Relaxed point defects in MgNiSb (F-43m)

Each is one defect in a periodic cell, named by the atoms that it adds and removes. Nearby atoms may have rearranged, and its site needn't be the most stable one. Unless it was free, the lattice is the bulk crystal's, which may come from another functional.

One Mg vacancy (Mg15Ni16Sb16), relaxed in r2SCAN:
47
Lattice="-6.0331 6.0331 -6.0331 6.0331 6.0331 -6.0331 6.0331 -6.0331 -6.0331" pbc="T T T"
Mg 3.009 3.009 -12.069
Sb 6.033 3.017 -12.066
Sb 3.017 6.033 -12.066
Ni 1.499 1.499 -10.568
Ni 7.543 1.508 -10.558
Ni 4.525 4.525 -10.556
Ni 1.508 7.543 -10.558
Sb 0 0 -9.095
Mg 3.009 -0.003 -9.057
Mg 9.057 0.003 -9.057
Mg -0.003 3.009 -9.057
Sb 3.008 3.008 -9.058
Mg 0.003 9.057 -9.057
Sb 6.033 0 -9.05
Mg 6.03 3.024 -9.042
Sb 0 6.033 -9.05
Mg 3.024 6.03 -9.042
Ni 1.508 -1.508 -7.543
Ni 7.541 -1.51 -7.541
Ni -1.508 1.508 -7.543
Ni 4.525 1.51 -7.541
Ni 1.51 4.525 -7.541
Ni -1.51 7.541 -7.541
Sb 6.033 -3.062 -6.033
Mg 3.024 -3.024 -6.03
Mg 0 0 -6.033
Sb 3.017 0 -6.033
Mg 6.033 0 -6.033
Mg -3.024 3.024 -6.03
Sb 0 3.017 -6.033
Mg 3.024 3.024 -6.036
Sb 6.033 3.062 -6.033
Sb -3.062 6.033 -6.033
Mg 0 6.033 -6.033
Sb 3.062 6.033 -6.033
Ni 4.525 -1.51 -4.525
Ni 1.508 1.508 -4.523
Ni -1.51 4.525 -4.525
Ni 4.535 4.535 -4.535
Sb 3.008 -3.008 -3.008
Sb 0 0 -2.971
Mg 3.009 0.003 -3.009
Sb -3.008 3.008 -3.008
Mg 0.003 3.009 -3.009
Sb 3.025 3.025 -3.025
Ni 1.499 -1.499 -1.499
Ni -1.499 1.499 -1.499

One Ni vacancy (Mg16Ni15Sb16), relaxed in r2SCAN:
47
Lattice="-6.0331 6.0331 -6.0331 6.0331 6.0331 -6.0331 6.0331 -6.0331 -6.0331" pbc="T T T"
Ni 4.539 4.539 -16.6
Sb 3.02 3.02 -15.072
Sb 5.969 5.969 -15.019
Ni 4.511 1.517 -13.561
Ni 1.517 4.511 -13.561
Sb 6.022 3.02 -12.069
Mg 9.03 3.021 -12.071
Sb 3.02 6.022 -12.069
Mg 3.021 9.03 -12.071
Mg 0.099 0.099 -11.967
Mg 2.918 2.918 -11.967
Mg 6.028 6.028 -12.047
Ni 7.541 1.508 -10.558
Ni 4.511 4.511 -10.567
Ni 1.508 7.541 -10.558
Ni 4.511 -1.494 -10.549
Ni -1.494 4.511 -10.549
Mg 2.918 0.099 -9.149
Mg 0.099 2.918 -9.149
Sb 3.02 -3.006 -9.047
Sb 6.022 -0.003 -9.047
Mg 9.03 -0.005 -9.045
Sb -3.006 3.02 -9.047
Mg 6.053 3.021 -9.045
Sb 3.08 3.08 -8.986
Sb -0.003 6.022 -9.047
Sb 6.03 6.03 -9.039
Mg 3.021 6.053 -9.045
Mg -0.005 9.03 -9.045
Ni 1.517 -1.494 -7.555
Ni -1.494 1.517 -7.555
Ni 4.511 1.499 -7.555
Ni 1.499 4.511 -7.555
Ni 4.539 -4.534 -7.527
Ni -4.534 4.539 -7.527
Sb 5.969 -2.953 -6.097
Sb -2.953 5.969 -6.097
Sb 3.02 -0.003 -6.044
Mg 6.028 0.019 -6.038
Sb -0.003 3.02 -6.044
Mg 3.021 3.021 -6.014
Sb 6.03 3.028 -6.036
Mg 0.019 6.028 -6.038
Sb 3.028 6.03 -6.036
Ni 1.508 1.508 -4.525
Mg 3.021 -0.005 -3.036
Mg -0.005 3.021 -3.036

One Sb vacancy (Mg16Ni16Sb15), relaxed in r2SCAN:
47
Lattice="-6.0331 6.0331 -6.0331 6.0331 6.0331 -6.0331 6.0331 -6.0331 -6.0331" pbc="T T T"
Sb 6.032 6.032 -15.103
Ni 4.504 1.529 -13.568
Ni 1.529 4.504 -13.568
Sb 9.03 0.001 -12.066
Sb 6.034 3.036 -12.067
Sb 3.036 6.034 -12.067
Sb 0.001 9.03 -12.066
Mg 5.959 0.074 -11.992
Mg 0.074 5.959 -11.992
Mg 3.017 3.017 -11.914
Ni 1.366 1.366 -10.7
Ni 4.667 4.667 -10.7
Ni 4.504 -1.502 -10.538
Ni 7.535 1.529 -10.538
Ni -1.502 4.504 -10.538
Ni 1.529 7.535 -10.538
Sb 6.034 -0.001 -9.03
Mg 9.05 0 -9.05
Mg 3.017 0.153 -9.05
Mg 0.153 3.017 -9.05
Mg 5.881 3.017 -9.05
Mg 3.017 5.881 -9.05
Sb -0.001 6.034 -9.03
Mg 0 9.05 -9.05
Ni 1.529 -1.502 -7.562
Ni -1.502 1.529 -7.562
Ni 7.535 4.504 -7.562
Ni 4.504 7.535 -7.562
Ni 4.667 1.366 -7.399
Ni 1.366 4.667 -7.399
Mg 3.017 3.017 -6.186
Mg 0.074 0.074 -6.107
Mg 5.959 5.959 -6.107
Mg 3.017 -3.017 -6.033
Sb 6.032 -3.036 -6.034
Sb 3.036 -0.001 -6.032
Mg -3.017 3.017 -6.033
Sb -0.001 3.036 -6.032
Sb -3.036 6.032 -6.034
Ni 1.529 1.529 -4.531
Ni 4.504 4.504 -4.531
Sb 3.017 -3.017 -3.017
Sb 0.001 0.001 -3.036
Mg 3.017 0 -3.017
Sb -3.017 3.017 -3.017
Mg 0 3.017 -3.017
Sb 3.017 3.017 -3.017
